Relaxed point defects in CeTbSe3 (Fddd)

Each is one defect in a periodic cell, named by the atoms that it adds and removes. Nearby atoms may have rearranged, and its site needn't be the most stable one. Unless it was free, the lattice is the bulk crystal's, which may come from another functional.

One Tb vacancy (Ce12Se36Tb11, net moment 0.3 μB), relaxed in r2SCAN:
59
Lattice="11.7316 0 0 -5.8658 12.4586 0 5.8658 0 12.8576" pbc="T T T"
Ce 7.314 5.169 1.043
Ce 1.487 9.312 1.042
Ce 1.468 1.011 1.06
Se 4.414 5.047 1.228
Se 4.387 9.433 1.227
Se 10.278 0.961 1.284
Se 4.389 1.06 1.284
Se -1.486 5.256 1.268
Se -1.444 9.224 1.268
Tb 4.401 7.24 3.13
Tb 10.276 3.104 3.201
Tb -1.475 11.376 3.201
Se 1.468 2.975 3.256
Tb 4.389 3.097 3.313
Se 7.331 3.205 3.262
Tb -1.465 7.24 3.333
Se 7.33 7.161 3.253
Se 1.471 7.319 3.253
Se 1.47 11.275 3.262
Tb 4.413 11.383 3.313
Se 7.333 11.504 3.256
Se 4.39 0.935 5.237
Se 10.278 1.086 5.237
Se 4.42 5.265 5.223
Se 4.381 9.215 5.223
Se 10.24 5.092 5.253
Se -1.439 9.388 5.253
Ce 13.199 1.01 5.532
Ce 7.34 5.183 5.455
Ce 1.461 9.297 5.455
Ce 10.301 3.028 7.536
Se 13.119 3.176 7.47
Ce 4.401 7.24 7.511
Se 7.414 11.301 7.468
Ce -1.499 11.452 7.536
Se 7.37 3.211 7.675
Se 7.314 7.162 7.709
Se 1.488 7.317 7.709
Se 1.432 11.268 7.675
Se 4.512 0.953 9.581
Tb 7.335 1.01 9.604
Se 10.157 1.067 9.58
Tb 13.255 5.024 9.6
Tb 7.28 9.455 9.6
Se 10.316 5.003 9.702
Se 4.449 5.253 9.683
Se 4.353 9.226 9.683
Se 10.218 9.476 9.701
Tb 7.398 5.172 9.773
Tb 1.404 9.307 9.772
Se 7.445 3.01 11.699
Se 13.224 7.146 11.653
Se 7.31 7.333 11.653
Se 1.358 11.469 11.699
Ce 10.41 2.885 11.761
Se 13.23 3.258 11.772
Se 7.305 11.222 11.772
Ce 10.124 11.593 11.761
Ce 4.401 7.24 11.851
